Relaxed structures from a DFT study of interstitial H in amorphous In-Ga-Zn oxide (In:Ga:Zn = 2:1:1)

They can include metastable forms and reference structures, such as a clean host or a free molecule. Learned potentials proposed many of the starting structures, and made any amorphous part.

A periodic cell (Ga18HIn36O99Zn18, charge +1), relaxed in r2SCAN:
172
Lattice="12.999 0 0 0 12.999 0 0 0 12.999" pbc="T T T"
In 9.956 4.831 0.018
O 4.328 7.584 0.012
O 5.553 9.966 0.093
In 6.638 0.438 0.171
Zn 0.824 1.204 0.209
O 9.559 9.476 0.359
O 7.86 11.703 0.396
In 3.47 2.564 0.534
O 0.716 10.289 0.559
In 0.552 4.659 0.77
In 10.67 1.297 0.87
O 10.787 12.234 0.904
In 6.501 3.628 0.98
O 8.232 4.861 1.046
In 2.379 11.742 0.974
O 4.537 4.334 1.096
O 5.339 1.663 1.219
In 0.133 8.182 1.166
O 12.173 2.985 1.383
O 8.509 0.951 1.622
O 12.461 6.23 1.593
Ga 7.932 6.642 1.706
O 0.673 12.88 1.721
Zn 3.821 8.032 1.787
Zn 5.506 10.742 1.832
In 12.29 11.202 1.889
O 1.963 7.78 2.07
O 9.736 6.84 2.188
Ga 8.389 12.111 2.152
O 7.591 8.671 2.366
In 9.733 9.002 2.38
O 11.836 9.199 2.427
O 3.878 11.886 2.391
O 2.841 1.966 2.625
O 1.657 4.749 2.713
Zn 4.591 0.842 2.796
O 6.685 11.879 2.843
O 7.157 3.475 3.037
O 6.551 6.359 2.958
O 4.833 9.163 2.993
O 10.788 1.393 3.082
Ga 11.947 2.869 3.201
O 9.58 11.136 3.161
Zn 1.388 0.676 3.307
In 8.59 2.056 3.413
In 11.344 6.222 3.359
Ga 1.764 6.513 3.392
Ga 6.284 8.157 3.629
Ga 2.136 3.309 3.725
O 11.123 4.273 3.976
Zn 3.738 10.722 3.97
O 0.488 2.337 4.116
Ga 6.985 4.948 4.125
O 12.506 11.331 4.051
O 5.683 1.122 4.335
O 0.167 6.796 4.257
O 3.25 6.766 4.423
In 10.769 12.671 4.404
O 9.925 8.704 4.529
O 8.624 0.259 4.589
O 2.092 12.679 4.723
H 4.662 12.853 4.779
Zn 11.574 9.713 4.877
O 2.594 9.658 5.013
Zn 8.935 10.335 5.004
In 6.706 12.301 4.955
O 9.165 2.844 5.226
O 2.896 3.568 5.342
O 5.644 4.503 5.306
O 8.26 5.739 5.254
O 4.569 12.007 5.296
Zn 3.862 5.252 5.417
O 5.909 7.838 5.428
O 7.104 10.26 5.363
Zn 5.454 2.581 5.549
In 1.108 11.01 5.566
O 10.974 6.398 5.785
Zn 9.275 7.399 5.809
O 10.4 11.183 5.922
Zn 0 1.942 6.035
In 10.21 4.427 5.997
Ga 12.714 7.063 6.012
In 3.705 8.167 6.024
O 11.699 0.545 6.051
Ga 3.088 0.135 6.237
O 12.758 8.897 6.175
In 8.57 1.351 6.468
Zn 6.806 6.376 6.519
O 4.238 1.462 6.84
Ga 6.69 9.302 6.882
O 1.541 1.257 6.997
O 6.88 2.421 7.042
O 7.159 12.783 7.003
O 11.941 3.331 7.071
O 3.725 6.286 7.142
Zn 2.719 2.791 7.162
O 0.694 6.156 7.23
O 8.065 8.018 7.259
O 2.604 11.699 7.271
Ga 11.277 12.156 7.341
O 0.007 11.374 7.361
O 5.005 8.999 7.643
O 9.054 4.345 7.755
O 9.836 0.548 7.883
O 2.341 8.807 7.856
Zn 0.496 9.491 7.893
O 6.372 5.406 8.073
Ga 7.258 3.804 8.185
In 5.729 0.928 8.326
Zn 11.262 1.939 8.313
In 12.968 4.657 8.466
O 7.303 10.307 8.482
O 2.505 4.058 8.594
In 2.231 6.852 8.58
In 3.601 10.404 8.639
In 8.499 12.044 8.554
In 1.243 12.837 8.603
In 4.477 4.848 8.651
O 10.357 11.009 8.667
O 12.213 0.317 9.094
O 5.387 2.962 9.114
O 11.177 5.494 9.201
O 4.758 12.164 9.188
In 8.384 8.715 9.382
Ga 9.615 4.504 9.534
Zn 5.215 7.831 9.497
O 12.896 9.163 9.651
O 7.344 0.335 9.763
Ga 11.267 9.931 9.822
O 2.456 1.038 9.883
O 10.419 2.771 9.873
O 0.253 3.165 9.872
O 7.899 3.568 9.925
O 1.959 11.309 9.943
O 0.766 6.263 9.984
O 3.93 6.402 9.978
O 10.284 8.406 10.136
O 6.99 7.441 10.171
O 4.832 9.593 10.349
In 2.218 2.986 10.498
In 6.267 11.257 10.462
In 11.632 6.828 10.7
In 8.666 1.813 10.842
Ga 11.593 12.902 10.767
Zn 5.918 3.253 10.954
O 9.779 0.022 11.128
O 9.25 5.63 11.127
O 8.067 10.25 11.053
In 3.441 12.62 11.052
O 2.438 8.495 11.176
O 11.742 11.086 11.251
In 11.893 3.037 11.391
In 0.992 10.026 11.362
Ga 7.481 6.217 11.454
Ga 1.489 6.993 11.532
O 3.936 3.437 11.558
O 6.164 5.02 11.847
O 5.389 12.576 11.811
Ga 4.083 9.2 12.049
O 12.246 1.052 12.08
O 12.886 7.883 12.091
O 11.852 5.017 12.165
O 7.09 2.271 12.251
O 3.049 10.787 12.292
In 9.693 11.252 12.317
In 4.171 5.567 12.386
O 9.995 2.748 12.526
O 1.422 3 12.72
O 2.05 5.712 12.651
O 2.695 0.564 12.874
O 7.615 7.255 12.979
In 7.487 9.313 12.994

A periodic cell (Ga18HIn36O99Zn18, charge +1), relaxed in HSE06:
172
Lattice="12.999 0 0 0 12.999 0 0 0 12.999" pbc="T T T"
O 4.32 7.581 0.02
In 6.622 0.441 0.136
O 5.566 9.957 0.103
Zn 0.83 1.201 0.212
O 9.518 9.517 0.38
O 7.856 11.757 0.399
In 3.479 2.554 0.532
O 0.727 10.294 0.528
In 0.558 4.652 0.764
In 10.677 1.299 0.887
O 10.813 12.248 0.901
In 6.52 3.585 1.026
O 8.208 4.871 1.012
In 2.385 11.74 0.96
O 4.577 4.306 1.084
In 0.132 8.176 1.138
O 5.347 1.642 1.218
O 12.177 2.962 1.39
O 12.491 6.222 1.587
O 8.538 0.973 1.653
Ga 7.937 6.65 1.698
O 0.694 12.857 1.726
Zn 3.796 8.028 1.793
Zn 5.511 10.723 1.851
In 12.303 11.195 1.876
O 1.939 7.779 2.071
O 9.73 6.849 2.214
Ga 8.376 12.139 2.161
O 11.821 9.208 2.336
O 7.594 8.655 2.379
In 9.733 9.006 2.383
O 3.864 11.864 2.386
O 2.847 1.972 2.621
O 1.655 4.749 2.714
Zn 4.587 0.814 2.788
O 6.559 6.347 2.948
O 6.685 11.876 2.857
O 7.219 3.473 3.048
O 4.828 9.149 2.994
O 10.809 1.382 3.1
Ga 11.959 2.861 3.205
O 9.573 11.155 3.153
Zn 1.405 0.677 3.305
In 11.348 6.189 3.319
In 8.644 2.06 3.436
Ga 1.732 6.515 3.393
Ga 6.275 8.135 3.619
Ga 2.137 3.31 3.721
O 11.124 4.264 3.97
Zn 3.744 10.728 3.989
O 0.496 2.337 4.119
Ga 6.986 4.948 4.126
O 12.496 11.299 4.052
O 5.647 1.103 4.346
O 0.131 6.783 4.254
O 3.212 6.775 4.428
In 10.772 12.656 4.406
O 9.928 8.719 4.529
O 8.622 0.265 4.6
O 2.088 12.686 4.74
H 4.678 12.875 4.814
O 2.594 9.674 5.039
Zn 11.553 9.726 4.969
Zn 8.924 10.344 4.971
In 6.702 12.312 4.961
O 9.205 2.826 5.25
O 2.891 3.57 5.336
O 5.629 4.487 5.267
O 8.245 5.739 5.259
O 4.566 12.017 5.307
Zn 3.858 5.258 5.4
O 5.901 7.845 5.417
O 7.106 10.29 5.388
Zn 5.447 2.574 5.55
In 1.107 11.026 5.559
O 10.959 6.374 5.812
Zn 9.277 7.394 5.793
O 10.386 11.188 5.928
O 11.708 0.524 6.043
Zn 0.002 1.928 6.04
In 10.215 4.42 6.009
Ga 12.693 7.034 6.015
In 3.706 8.169 6.021
O 12.739 8.857 6.214
Ga 3.089 0.131 6.252
In 8.566 1.347 6.471
Zn 6.816 6.399 6.529
O 4.241 1.453 6.853
Ga 6.693 9.322 6.888
O 1.542 1.254 7.014
O 6.886 2.418 7.037
O 7.161 12.791 7.005
O 11.943 3.321 7.089
O 3.73 6.287 7.124
Zn 2.723 2.79 7.154
O 0.684 6.117 7.219
O 8.062 8.036 7.253
O 0.01 11.366 7.346
O 2.598 11.704 7.287
Ga 11.282 12.152 7.337
O 5.004 9.023 7.627
O 9.05 4.342 7.757
O 9.837 0.547 7.87
O 2.351 8.798 7.872
Zn 0.508 9.486 7.904
O 6.37 5.392 8.057
Ga 7.252 3.795 8.188
In 5.737 0.931 8.325
Zn 11.252 1.927 8.321
In 12.941 4.66 8.477
In 2.229 6.83 8.539
O 7.319 10.316 8.489
In 8.503 12.051 8.544
O 2.547 4.043 8.602
In 3.604 10.41 8.632
In 1.244 12.834 8.611
In 4.488 4.86 8.658
O 10.357 11.021 8.668
O 12.22 0.309 9.105
O 5.405 2.968 9.111
O 11.17 5.496 9.221
O 4.765 12.167 9.177
In 8.393 8.727 9.374
Ga 9.609 4.497 9.528
Zn 5.205 7.846 9.491
O 12.902 9.223 9.674
O 7.354 0.332 9.751
Ga 11.259 9.949 9.838
O 2.437 1.029 9.907
O 10.43 2.777 9.882
O 0.278 3.221 9.911
O 7.911 3.537 9.916
O 3.907 6.426 9.933
O 1.974 11.316 9.947
O 0.762 6.296 9.955
O 10.291 8.408 10.112
O 6.992 7.474 10.154
O 4.827 9.604 10.349
In 6.266 11.254 10.44
In 2.238 2.982 10.491
In 11.635 6.83 10.698
In 8.666 1.808 10.842
Ga 11.584 12.907 10.777
Zn 5.918 3.267 10.96
In 3.445 12.617 11.049
O 9.774 0.04 11.14
O 9.209 5.624 11.102
O 8.057 10.264 11.059
O 2.439 8.502 11.218
O 11.692 11.1 11.266
In 11.895 3.033 11.393
Ga 7.456 6.244 11.436
In 1.02 10.032 11.358
Ga 1.499 6.986 11.508
O 3.932 3.423 11.57
O 6.12 5.066 11.767
O 5.393 12.575 11.78
O 12.258 1.062 12.072
O 12.886 7.845 12.082
Ga 4.092 9.203 12.054
O 11.81 4.998 12.171
O 7.094 2.279 12.263
O 3.071 10.797 12.292
In 9.68 11.281 12.337
In 4.174 5.56 12.418
O 9.994 2.72 12.526
O 2.056 5.698 12.622
O 1.443 3 12.757
O 2.704 0.558 12.873
In 9.898 4.786 12.948
O 7.623 7.263 12.969
In 7.486 9.313 12.975

A periodic cell (Ga18HIn36O99Zn18, charge -1), relaxed in r2SCAN:
172
Lattice="12.999 0 0 0 12.999 0 0 0 12.999" pbc="T T T"
O 4.308 7.61 0.019
In 7.468 9.455 0.026
O 5.505 10.042 0.083
In 6.622 0.465 0.207
In 9.938 4.635 0.249
Zn 0.744 1.305 0.34
O 9.56 9.5 0.359
O 7.884 11.744 0.39
In 3.457 2.55 0.523
O 0.709 10.287 0.53
O 7.936 5.08 0.609
In 0.556 4.65 0.731
In 6.417 3.687 0.92
O 10.808 12.237 0.871
In 10.629 1.287 0.977
O 4.461 4.373 1.033
In 2.375 11.777 0.966
In 0.124 8.184 1.118
O 5.348 1.696 1.28
O 12.425 2.749 1.398
O 12.471 6.227 1.56
Ga 7.851 6.714 1.619
O 8.471 0.958 1.701
Zn 3.794 8.024 1.801
Zn 5.46 10.78 1.836
O 0.694 12.851 1.762
H 10.332 4.223 1.915
In 12.291 11.202 1.896
O 1.934 7.776 2.063
O 9.627 6.858 2.227
Ga 8.377 12.105 2.177
O 7.572 8.815 2.366
In 9.73 9.008 2.394
O 11.826 9.202 2.37
O 3.871 11.931 2.39
O 2.899 1.965 2.652
O 1.644 4.74 2.71
O 6.649 11.939 2.819
Zn 4.646 0.814 2.9
O 7.271 3.718 2.867
O 6.522 6.481 2.927
O 4.803 9.192 2.98
O 10.91 1.294 3.087
O 9.599 11.142 3.144
Ga 11.989 2.794 3.205
Zn 1.424 0.685 3.324
In 11.283 6.08 3.255
Ga 1.69 6.514 3.386
In 8.055 1.948 3.517
Ga 6.298 8.271 3.638
Ga 2.155 3.311 3.732
Zn 3.769 10.737 3.994
O 0.547 2.313 4.146
O 11.355 4.215 4.125
Ga 6.972 5.064 4.074
O 12.512 11.309 4.065
O 6.02 1.327 4.236
O 0.064 6.796 4.199
O 3.173 6.774 4.429
In 10.772 12.683 4.419
O 9.925 8.737 4.543
O 8.609 0.17 4.625
O 2.174 12.682 4.708
Zn 11.582 9.715 4.934
O 2.545 9.652 4.971
Zn 8.949 10.387 5.011
In 6.614 12.309 4.983
O 9.089 2.807 5.13
O 5.647 4.539 5.232
O 8.24 5.771 5.241
O 2.975 3.553 5.327
O 7.122 10.242 5.329
O 4.674 11.827 5.31
Zn 3.857 5.276 5.401
O 5.876 7.859 5.409
In 1.136 11.07 5.542
Zn 5.474 2.634 5.585
O 10.911 6.347 5.82
Zn 9.277 7.412 5.799
O 10.426 11.191 5.939
Zn 12.977 1.989 6.049
In 10.17 4.364 5.967
Ga 12.648 6.996 5.973
In 3.693 8.198 6.006
O 11.681 0.568 6.074
Ga 3.418 12.947 6.074
O 12.693 8.815 6.217
In 8.61 1.325 6.464
Zn 6.797 6.412 6.517
O 4.303 1.423 6.767
Ga 6.689 9.336 6.876
O 1.476 1.324 7.012
O 6.915 2.415 7.035
O 7.179 12.775 7.038
Zn 2.738 2.727 7.131
O 11.88 3.346 7.09
O 0.695 6.084 7.144
O 3.759 6.299 7.118
O 8.044 8.025 7.248
O 2.661 11.727 7.238
O 0.041 11.364 7.321
Ga 11.311 12.162 7.363
O 5.015 9.015 7.643
O 9.054 4.293 7.755
O 2.354 8.798 7.83
O 9.841 0.544 7.91
Zn 0.503 9.471 7.85
O 6.376 5.385 8.035
Ga 7.259 3.787 8.206
In 5.765 0.92 8.32
Zn 11.295 1.925 8.324
In 12.898 4.703 8.474
In 2.226 6.816 8.503
O 7.316 10.317 8.482
In 1.305 12.88 8.519
O 2.58 4.027 8.565
In 3.614 10.407 8.618
In 8.532 12.043 8.617
In 4.5 4.86 8.668
O 10.385 10.982 8.666
O 12.236 0.273 9.051
O 5.443 2.956 9.088
O 11.125 5.514 9.248
O 4.776 12.168 9.189
In 8.36 8.712 9.394
Ga 9.61 4.469 9.547
Zn 5.264 7.81 9.563
O 12.954 9.225 9.632
O 7.346 0.349 9.79
O 2.504 1.067 9.836
O 0.233 3.162 9.821
Ga 11.293 9.887 9.817
O 10.419 2.744 9.877
O 0.794 6.223 9.892
O 1.993 11.352 9.901
O 7.923 3.59 9.959
O 3.909 6.432 9.959
O 7.046 7.369 10.176
O 10.258 8.41 10.157
O 4.819 9.582 10.362
In 2.199 2.999 10.464
In 6.242 11.277 10.485
Ga 11.629 12.877 10.739
In 8.674 1.791 10.86
In 11.331 6.7 10.925
Zn 5.891 3.248 10.951
O 8.049 10.295 11.047
In 3.427 12.666 11.048
O 9.794 12.96 11.024
O 9.326 5.626 11.245
O 2.362 8.516 11.245
O 11.771 11.064 11.244
In 0.995 10.107 11.33
In 11.902 2.98 11.382
Ga 1.361 7.007 11.447
O 3.931 3.401 11.532
Ga 7.511 6.182 11.585
O 6.041 5.092 11.65
O 5.377 12.633 11.818
O 12.308 1.014 12.024
O 12.748 7.808 12.06
Ga 4.042 9.216 12.061
O 11.843 4.897 12.212
O 7.069 2.285 12.253
In 4.099 5.61 12.306
O 3.032 10.833 12.269
In 9.729 11.259 12.3
O 9.983 2.607 12.517
O 1.996 5.766 12.596
O 1.443 3.031 12.651
O 2.651 0.598 12.877
O 7.502 7.43 12.951

A periodic cell (Ga18HIn36O99Zn18, charge -1), relaxed in HSE06:
172
Lattice="12.999 0 0 0 12.999 0 0 0 12.999" pbc="T T T"
O 4.291 7.587 0.017
In 7.462 9.417 0.048
O 5.508 10.009 0.066
In 6.56 0.417 0.208
In 9.937 4.553 0.185
Zn 0.739 1.26 0.291
O 9.529 9.52 0.361
O 7.867 11.774 0.411
O 7.892 4.99 0.515
O 0.694 10.274 0.476
In 3.468 2.477 0.593
In 0.554 4.623 0.712
O 10.833 12.251 0.843
In 2.334 11.744 0.904
In 10.617 1.277 1.026
In 6.456 3.542 1.057
O 4.537 4.294 1.065
In 0.111 8.178 1.063
O 5.344 1.606 1.372
O 12.344 2.741 1.411
O 12.484 6.217 1.506
Ga 7.881 6.576 1.59
O 8.496 0.975 1.747
O 0.67 12.823 1.717
Zn 3.75 8.03 1.8
H 10.289 4.315 1.879
Zn 5.456 10.718 1.854
In 12.272 11.174 1.869
O 1.889 7.773 2.053
Ga 8.321 12.132 2.205
O 9.59 6.875 2.256
O 11.78 9.182 2.268
O 3.818 11.831 2.282
O 7.537 8.946 2.384
In 9.687 9.023 2.395
O 2.888 1.975 2.679
O 1.623 4.754 2.696
O 6.58 12.004 2.818
O 7.439 3.763 2.895
O 6.583 6.466 2.908
Zn 4.763 0.646 3.045
O 4.779 9.158 2.984
O 10.866 1.317 3.143
In 11.275 6.053 3.146
O 9.574 11.168 3.124
Zn 1.407 0.714 3.245
Ga 11.958 2.812 3.225
Ga 1.634 6.521 3.383
In 8.213 1.973 3.568
Ga 6.298 8.25 3.59
Ga 2.132 3.329 3.725
Zn 3.7 10.844 3.97
O 12.455 11.259 4.034
O 0.52 2.34 4.133
O 11.29 4.25 4.102
Ga 7.005 5.077 4.106
O 12.986 6.767 4.184
O 6.229 1.438 4.269
O 3.103 6.798 4.443
In 10.79 12.674 4.446
O 9.879 8.754 4.547
O 8.652 0.148 4.688
O 1.994 12.712 4.697
O 4.548 12.369 4.871
O 2.557 9.722 4.95
Zn 11.532 9.702 4.999
Zn 8.925 10.441 4.963
In 6.597 12.393 5.024
O 9.171 2.79 5.22
O 5.634 4.545 5.189
O 2.895 3.63 5.329
O 8.246 5.772 5.292
O 7.1 10.368 5.347
Zn 3.855 5.309 5.395
O 5.907 7.84 5.354
In 1.089 11.059 5.509
Zn 5.561 2.655 5.618
Zn 9.277 7.416 5.817
In 3.717 8.246 5.939
Ga 3.246 0.138 6.032
Zn 0.025 1.957 6.04
In 10.198 4.383 6.017
O 10.898 6.354 6.006
Ga 12.635 6.972 5.977
O 10.429 11.177 5.954
O 11.736 0.531 6.093
O 12.721 8.795 6.198
In 8.587 1.316 6.5
Zn 6.786 6.461 6.54
O 4.326 1.495 6.77
O 1.592 1.297 6.949
Ga 6.702 9.438 6.873
O 6.947 2.431 7.105
Zn 2.771 2.796 7.126
O 11.936 3.326 7.105
O 0.718 6.059 7.118
O 3.828 6.345 7.113
O 7.134 12.791 7.074
O 2.715 11.783 7.171
O 8.003 8.091 7.258
O 4.934 9.371 7.297
O 0.063 11.341 7.312
Ga 11.322 12.137 7.373
O 9.078 4.281 7.8
O 2.37 8.799 7.816
Zn 0.522 9.448 7.846
O 9.845 0.519 7.896
O 6.398 5.383 8.042
In 5.748 0.944 8.346
Zn 11.29 1.901 8.299
Ga 7.285 3.799 8.272
In 2.263 6.819 8.442
In 12.925 4.714 8.484
O 7.317 10.345 8.521
In 3.626 10.433 8.547
In 1.327 12.863 8.488
O 2.643 4.026 8.595
In 4.537 4.876 8.69
O 10.375 10.981 8.678
In 8.534 12.069 8.663
O 12.256 0.248 9.028
O 5.47 2.971 9.143
O 4.781 12.165 9.206
O 11.16 5.48 9.294
In 8.353 8.728 9.396
Ga 9.652 4.433 9.568
O 12.943 9.243 9.627
O 7.347 0.38 9.798
O 2.485 1.053 9.831
O 0.294 3.199 9.844
O 0.844 6.238 9.832
Ga 11.277 9.877 9.827
O 2.012 11.335 9.845
O 10.438 2.703 9.88
O 7.962 3.594 10.021
O 3.855 6.394 9.974
Zn 5.3 7.621 9.994
O 10.25 8.392 10.134
O 7.142 7.349 10.245
O 4.832 9.505 10.332
In 2.241 2.982 10.484
In 6.219 11.227 10.483
Ga 11.618 12.85 10.712
In 8.664 1.773 10.887
In 11.314 6.686 10.939
Zn 5.881 3.257 11.018
In 3.427 12.655 11.019
O 9.781 12.937 10.997
O 8.02 10.286 11.075
O 11.743 11.052 11.241
O 9.365 5.603 11.283
O 2.351 8.5 11.283
In 1.015 10.095 11.279
In 11.928 2.941 11.352
Ga 1.39 6.963 11.411
O 5.971 5.172 11.514
O 3.93 3.339 11.61
Ga 7.539 6.112 11.643
O 5.365 12.595 11.797
O 12.339 0.995 11.954
O 12.757 7.734 12.028
Ga 4.027 9.213 12.058
O 11.855 4.83 12.202
O 3.025 10.826 12.21
O 7.045 2.252 12.306
In 9.7 11.277 12.32
In 4.103 5.543 12.402
O 9.984 2.543 12.514
O 2.007 5.718 12.568
O 1.465 2.996 12.722
O 2.655 0.566 12.851
O 7.523 7.389 12.992

A periodic cell (Ga18HIn36O99Zn18, charge -1), relaxed in r2SCAN:
172
Lattice="12.999 0 0 0 12.999 0 0 0 12.999" pbc="T T T"
O 5.517 10.012 0.062
In 6.637 0.43 0.228
Zn 0.789 1.304 0.283
O 9.567 9.446 0.315
In 9.865 4.608 0.373
O 7.891 11.691 0.433
In 3.46 2.564 0.501
O 0.718 10.288 0.503
In 0.571 4.674 0.768
O 7.894 4.977 0.8
In 10.713 1.254 0.85
In 2.36 11.755 0.939
O 10.841 12.204 0.878
O 4.502 4.357 1.036
In 6.41 3.558 1.085
In 0.151 8.18 1.105
O 5.307 1.62 1.308
O 12.381 2.819 1.366
O 8.544 0.959 1.589
O 12.511 6.242 1.651
Ga 7.829 6.684 1.652
O 0.69 12.877 1.738
Zn 3.812 8.013 1.756
Zn 5.462 10.761 1.803
In 12.328 11.193 1.893
H 9.84 3.6 2.033
O 9.687 6.723 2.11
O 1.957 7.808 2.07
Ga 8.373 12.171 2.219
In 9.754 8.962 2.333
O 7.616 8.671 2.378
O 11.844 9.195 2.357
O 3.824 11.816 2.385
O 2.813 2.017 2.567
O 1.655 4.78 2.745
Zn 4.461 0.749 2.847
O 6.613 11.972 2.773
O 4.848 9.139 2.95
O 6.511 6.388 2.973
O 10.901 1.339 3.053
O 7.135 3.458 3.093
O 9.592 11.134 3.132
Ga 12.014 2.863 3.167
Zn 1.41 0.711 3.306
In 8.822 2.246 3.269
In 11.324 6.213 3.369
Ga 1.711 6.558 3.407
Ga 6.303 8.19 3.648
Ga 2.163 3.329 3.735
Zn 3.799 10.602 3.981
O 0.531 2.345 4.131
O 11.326 4.27 4.062
Ga 6.952 4.972 4.135
O 12.564 11.339 4.051
O 0.121 6.891 4.269
O 8.537 0.32 4.427
O 3.203 6.796 4.441
In 10.757 12.666 4.381
O 10.019 8.673 4.465
O 5.193 0.949 4.59
O 2.309 12.825 4.69
Zn 11.673 9.727 4.903
In 6.58 12.267 4.904
O 2.457 9.652 4.959
Zn 9.018 10.311 4.97
O 9.256 2.843 5.19
O 8.233 5.767 5.243
O 2.987 3.535 5.333
O 5.611 4.518 5.299
O 7.204 10.222 5.271
Zn 3.83 5.287 5.442
O 5.882 7.874 5.43
In 1.243 11.251 5.549
O 4.755 11.426 5.461
Zn 5.34 2.613 5.581
O 10.928 6.378 5.782
Zn 9.274 7.431 5.78
O 10.435 11.197 5.903
Ga 3.753 12.943 5.898
O 11.707 0.558 5.99
Zn 12.888 2.071 6.011
In 10.207 4.427 6.042
Ga 12.664 7.036 6.041
In 3.671 8.232 6.013
In 8.535 1.334 6.346
O 12.566 8.823 6.328
Zn 6.805 6.422 6.535
Ga 6.674 9.359 6.813
O 7.155 12.792 6.944
O 4.22 1.426 6.953
O 6.894 2.452 6.988
O 11.838 3.415 7.122
O 3.747 6.336 7.13
O 1.224 1.575 7.219
Zn 2.705 2.717 7.162
O 0.705 6.093 7.174
O 8.061 8.06 7.213
O 2.716 11.888 7.166
O 0.073 11.426 7.291
Ga 11.326 12.193 7.327
O 5.025 9.03 7.639
O 9.83 0.568 7.793
O 9.018 4.401 7.783
O 2.361 8.852 7.814
Zn 0.523 9.549 7.832
O 6.371 5.423 8.062
Ga 7.236 3.804 8.204
In 5.769 0.967 8.336
Zn 11.283 1.934 8.313
O 7.314 10.352 8.433
In 12.925 4.716 8.519
In 2.234 6.872 8.526
In 3.633 10.5 8.525
In 8.526 12.072 8.502
In 1.336 12.96 8.487
O 2.581 4.062 8.591
O 10.386 11.013 8.638
In 4.495 4.892 8.696
O 12.21 0.287 9.049
O 5.474 2.999 9.106
O 4.801 12.198 9.185
O 11.145 5.492 9.347
In 8.384 8.765 9.333
Zn 5.248 7.872 9.487
Ga 9.592 4.477 9.565
O 12.966 9.272 9.619
O 7.375 0.356 9.735
Ga 11.298 9.918 9.797
O 2.014 11.386 9.841
O 2.503 1.091 9.881
O 10.403 2.739 9.864
O 0.224 3.213 9.904
O 0.826 6.224 9.901
O 7.916 3.578 9.959
O 3.914 6.491 9.953
O 7.036 7.476 10.146
O 10.261 8.437 10.135
O 4.806 9.623 10.33
In 6.264 11.281 10.45
In 2.203 3.029 10.471
Ga 11.608 12.907 10.734
In 8.652 1.798 10.868
Zn 5.921 3.284 10.982
In 11.233 6.717 11.008
O 8.06 10.301 11.032
In 3.458 12.67 11.03
O 9.79 0.003 11.106
O 11.756 11.092 11.233
O 9.267 5.638 11.261
O 2.342 8.523 11.26
In 1.021 10.147 11.281
In 11.845 3.052 11.397
O 3.939 3.439 11.533
Ga 7.476 6.249 11.489
Ga 1.348 7.008 11.457
O 6.04 5.15 11.572
O 5.412 12.624 11.807
O 12.271 1.054 12.048
Ga 4.044 9.217 12.016
O 12.721 7.782 12.07
O 3.04 10.845 12.231
O 7.047 2.278 12.291
In 4.123 5.608 12.309
In 9.723 11.253 12.316
O 11.731 4.93 12.358
O 9.968 2.65 12.498
O 2.001 5.788 12.626
O 1.456 3.054 12.673
O 2.67 0.588 12.87
O 7.512 7.368 12.956
O 4.323 7.611 12.981
In 7.473 9.408 12.972
